Relaxed structures from a DFT study of gaseous SiHFBrI; name: bromofluoroiodosilane

They can include metastable forms and fragments. An ion may have rearranged or come apart. Learned potentials proposed many of the starting structures.

The neutral form of SiHFBrI (1 Br, 1 F, 1 H, 1 I and 1 Si atoms, singlet), relaxed in ωB97X-D3(BJ):
5
pbc="F F F"
Si 0.167 0.022 -0.033
H 1.264 -0.743 -0.635
F 0.62 1.54 0.103
Br -0.261 -0.745 1.969
I -1.79 -0.074 -1.404

The cation of SiHFBrI (1 Br, 1 F, 1 H, 1 I and 1 Si atoms, charge +1, doublet), relaxed in ωB97X-D3(BJ):
5
pbc="F F F"
Si 0.355 0.083 -0.057
H 1.392 -0.719 -0.699
F 0.702 1.599 0.071
Br -0.571 -0.76 1.738
I -1.879 -0.203 -1.052

The anion of SiHFBrI (1 Br, 1 F, 1 H, 1 I and 1 Si atoms, charge -1, doublet), relaxed in ωB97X-D3(BJ):
5
pbc="F F F"
Si -0.149 -0.025 0.131
H 0.52 -1.198 -0.508
F 0.913 1.2 -0.041
Br 0.403 -0.589 2.414
I -1.687 0.612 -1.996
